Relaxed surfaces of NdNi2Sn2 (I4/mmm)

Miller indices refer to the conventional cell with roughly a = 4.4 Å, c = 10.3 Å. A slab's termination, or an adsorbate's site, needn't be the most stable one. Unless it was free, the lattice is the bulk crystal's, which may come from another functional.

A (103) slab (3 Nd, 6 Ni and 6 Sn atoms), relaxed in RPBE with the first 5 atoms held:
15
Lattice="4.4758 0 0 -2.2379 8.5551 0 0 0 22.4553" pbc="T T F"
Ni 0 6.686 10.534
Sn 0 4.185 10.978
Nd 2.238 1.53 11.228
Sn 2.238 7.431 11.478
Ni 2.238 4.93 11.921
Sn 0.001 7.558 8.103
Ni 2.239 1.493 8.445
Sn 0.001 2.618 8.379
Nd 2.238 5.193 8.766
Ni 0.001 0.025 9.069
Ni -0.001 3.036 13.387
Nd -0.001 6.423 13.69
Ni 2.237 1.568 14.01
Sn -0.001 0.443 14.076
Sn 2.237 4.058 14.352

A (103) slab (3 Nd, 6 Ni and 6 Sn atoms), relaxed in RPBE with the first 8 atoms held:
15
Lattice="4.4758 0 0 -2.2379 8.5551 0 0 0 22.4553" pbc="T T F"
Sn 0.001 7.558 6.853
Sn 0.001 2.618 7.129
Ni 2.239 1.493 7.195
Nd 2.238 5.193 7.516
Ni 0.001 0.025 7.819
Ni 0 6.686 9.284
Sn 0 4.185 9.728
Nd 2.238 1.53 9.978
Sn 2.238 7.632 10.177
Ni 2.238 5.135 10.496
Ni -0.001 2.955 12.136
Nd -0.001 6.468 12.358
Ni 2.237 1.554 12.769
Sn -0.001 0.43 12.883
Sn 2.237 4.065 12.881

A (103) slab with H added as an adsorbate (1 H, 6 Nd, 12 Ni and 12 Sn atoms), relaxed in RPBE with the first 16 atoms held:
31
Lattice="2.2379 8.5551 0 -8.9515 0 0 0 0 22.4553" pbc="T T F"
Sn -4.475 7.558 6.853
Sn 0.001 7.558 6.853
Sn -4.475 2.618 7.129
Sn 0.001 2.618 7.129
Ni -6.713 1.493 7.195
Ni -2.237 1.493 7.195
Nd -6.713 5.193 7.516
Nd -2.237 5.193 7.516
Ni -4.475 0.025 7.819
Ni 0.001 0.025 7.819
Ni -4.476 6.686 9.284
Ni 0 6.686 9.284
Sn -4.476 4.185 9.728
Sn 0 4.185 9.728
Nd -6.714 1.53 9.978
Nd -2.238 1.53 9.978
Sn -6.717 7.627 10.168
Sn -2.236 7.638 10.18
Ni -6.719 5.13 10.503
Ni -2.23 5.141 10.478
Ni -4.486 2.821 12.039
Ni -0.008 3.08 12.267
Nd 0.01 6.431 12.347
Nd -4.494 6.501 12.349
Sn -0.008 0.493 12.821
Ni -6.685 1.529 12.766
Ni -2.274 1.547 12.766
Sn -4.472 0.357 12.925
Sn -6.607 4.051 12.883
Sn -2.357 4.064 12.851
H 0.007 4.247 13.329

A (103) slab with H added as an adsorbate (1 H, 6 Nd, 12 Ni and 12 Sn atoms), relaxed in RPBE with the first 16 atoms held:
31
Lattice="2.2379 8.5551 0 -8.9515 0 0 0 0 22.4553" pbc="T T F"
Sn -4.475 7.558 6.853
Sn 0.001 7.558 6.853
Sn -4.475 2.618 7.129
Sn 0.001 2.618 7.129
Ni -6.713 1.493 7.195
Ni -2.237 1.493 7.195
Nd -6.713 5.193 7.516
Nd -2.237 5.193 7.516
Ni -4.475 0.025 7.819
Ni 0.001 0.025 7.819
Ni -4.476 6.686 9.284
Ni 0 6.686 9.284
Sn -4.476 4.185 9.728
Sn 0 4.185 9.728
Nd -6.714 1.53 9.978
Nd -2.238 1.53 9.978
Sn -2.234 7.606 10.162
Sn -6.71 7.667 10.172
Ni -6.724 5.183 10.416
Ni -2.251 5.106 10.507
Ni 0.034 2.956 12.136
Ni -4.374 2.985 12.226
Nd -4.475 6.467 12.353
Nd 0.053 6.527 12.354
Ni -6.675 1.542 12.744
Sn -4.47 0.353 12.846
Sn -6.676 4.058 12.794
Sn 0.016 0.459 12.87
Ni -2.247 1.612 12.868
Sn -2.088 4.185 12.94
H -3.473 2.471 13.499

A (103) slab with H added as an adsorbate (1 H, 6 Nd, 12 Ni and 12 Sn atoms), relaxed in RPBE with the first 16 atoms held:
31
Lattice="2.2379 8.5551 0 -8.9515 0 0 0 0 22.4553" pbc="T T F"
Sn -4.475 7.558 6.853
Sn 0.001 7.558 6.853
Sn -4.475 2.618 7.129
Sn 0.001 2.618 7.129
Ni -6.713 1.493 7.195
Ni -2.237 1.493 7.195
Nd -6.713 5.193 7.516
Nd -2.237 5.193 7.516
Ni -4.475 0.025 7.819
Ni 0.001 0.025 7.819
Ni -4.476 6.686 9.284
Ni 0 6.686 9.284
Sn -4.476 4.185 9.728
Sn 0 4.185 9.728
Nd -6.714 1.53 9.978
Nd -2.238 1.53 9.978
Sn -6.712 7.53 10.178
Sn -2.238 7.628 10.181
Ni -2.239 5.123 10.515
Ni -6.717 4.949 10.696
Ni -4.468 3.074 12.103
Ni 0.036 3.08 12.104
Nd -4.471 6.505 12.392
Nd 0.009 6.476 12.389
Ni -2.227 1.616 12.734
Sn 0.014 0.49 12.816
Sn -4.473 0.5 12.868
Sn -2.223 4.121 12.923
Ni -6.71 1.616 12.983
Sn -6.685 4.112 13.188
H -6.695 2.415 14.328

A (103) slab with N added as an adsorbate (1 N, 6 Nd, 12 Ni and 12 Sn atoms), relaxed in RPBE with the first 16 atoms held:
31
Lattice="2.2379 8.5551 0 -8.9515 0 0 0 0 22.4553" pbc="T T F"
Sn -4.475 7.558 6.853
Sn 0.001 7.558 6.853
Sn -4.475 2.618 7.129
Sn 0.001 2.618 7.129
Ni -6.713 1.493 7.195
Ni -2.237 1.493 7.195
Nd -6.713 5.193 7.516
Nd -2.237 5.193 7.516
Ni -4.475 0.025 7.819
Ni 0.001 0.025 7.819
Ni -4.476 6.686 9.284
Ni 0 6.686 9.284
Sn -4.476 4.185 9.728
Sn 0 4.185 9.728
Nd -6.714 1.53 9.978
Nd -2.238 1.53 9.978
Sn -2.243 7.482 10.095
Sn -6.706 7.669 10.186
Ni -6.709 5.18 10.366
Ni -2.235 4.85 10.968
Ni -0.103 2.894 12.12
Ni -4.462 3.092 12.095
Nd -4.372 6.429 12.444
Nd -0.099 6.518 12.438
Sn -4.524 0.576 12.678
Ni -2.186 1.339 12.741
Sn -6.784 4.073 12.721
Ni -6.751 1.597 12.787
N -2.213 5.755 12.804
Sn 0.069 0.357 12.961
Sn -2.286 3.723 13.457

A (103) slab with N added as an adsorbate (1 N, 6 Nd, 12 Ni and 12 Sn atoms), relaxed in RPBE with the first 16 atoms held:
31
Lattice="2.2379 8.5551 0 -8.9515 0 0 0 0 22.4553" pbc="T T F"
Sn -4.475 7.558 6.853
Sn 0.001 7.558 6.853
Sn -4.475 2.618 7.129
Sn 0.001 2.618 7.129
Ni -6.713 1.493 7.195
Ni -2.237 1.493 7.195
Nd -6.713 5.193 7.516
Nd -2.237 5.193 7.516
Ni -4.475 0.025 7.819
Ni 0.001 0.025 7.819
Ni -4.476 6.686 9.284
Ni 0 6.686 9.284
Sn -4.476 4.185 9.728
Sn 0 4.185 9.728
Nd -6.714 1.53 9.978
Nd -2.238 1.53 9.978
Sn -2.244 7.676 10.14
Sn -6.718 7.474 10.199
Ni -2.223 5.174 10.384
Ni -6.709 4.903 10.738
Ni 0.007 3.063 12.118
Ni -4.743 3.304 12.183
Nd -4.282 6.618 12.634
Sn -2.314 3.984 12.69
Nd -0.291 6.692 12.669
Sn 0.051 0.482 12.807
Ni -2.185 1.517 12.758
Ni -6.788 1.808 12.751
Sn -4.546 0.769 12.891
Sn -6.906 4.299 13.249
N -2.306 7.279 13.531

A (103) slab (6 Nd, 12 Ni and 12 Sn atoms), relaxed in RPBE with the first 16 atoms held:
30
Lattice="2.2379 8.5551 0 -8.9515 0 0 0 0 22.4553" pbc="T T F"
Sn -4.475 7.558 6.853
Sn 0.001 7.558 6.853
Sn -4.475 2.618 7.129
Sn 0.001 2.618 7.129
Ni -6.713 1.493 7.195
Ni -2.237 1.493 7.195
Nd -6.713 5.193 7.516
Nd -2.237 5.193 7.516
Ni -4.475 0.025 7.819
Ni 0.001 0.025 7.819
Ni -4.476 6.686 9.284
Ni 0 6.686 9.284
Sn -4.476 4.185 9.728
Sn 0 4.185 9.728
Nd -6.714 1.53 9.978
Nd -2.238 1.53 9.978
Sn -6.713 7.639 10.176
Sn -2.238 7.632 10.175
Ni -6.714 5.144 10.476
Ni -2.238 5.136 10.49
Ni -4.469 2.957 12.134
Ni 0.002 2.957 12.132
Nd -4.472 6.474 12.356
Nd -0.001 6.473 12.355
Ni -6.711 1.555 12.769
Ni -2.235 1.554 12.771
Sn -4.473 0.428 12.881
Sn 0.003 0.428 12.883
Sn -6.71 4.067 12.863
Sn -2.235 4.067 12.881
